Relaxed crystal structures

Li4InGa3Te8 (P-4), relaxed in r2SCAN+rVV10:
{"group": "P-4", "cell": {"a": 6.359, "c": 11.981}, "sites": [["Li", "1a", 0, 0, 0], ["Li", "1d", 0.5, 0.5, 0.5], ["Li", "2g", 0, 0.5, 0.256], ["Ga", "1b", 0, 0, 0.5], ["In", "1c", 0.5, 0.5, 0], ["Ga", "2g", 0, 0.5, 0.7438], ["Te", "4h", 0.2546, 0.2377, 0.1338], ["Te", "4h", 0.7647, 0.7485, 0.6214]]}
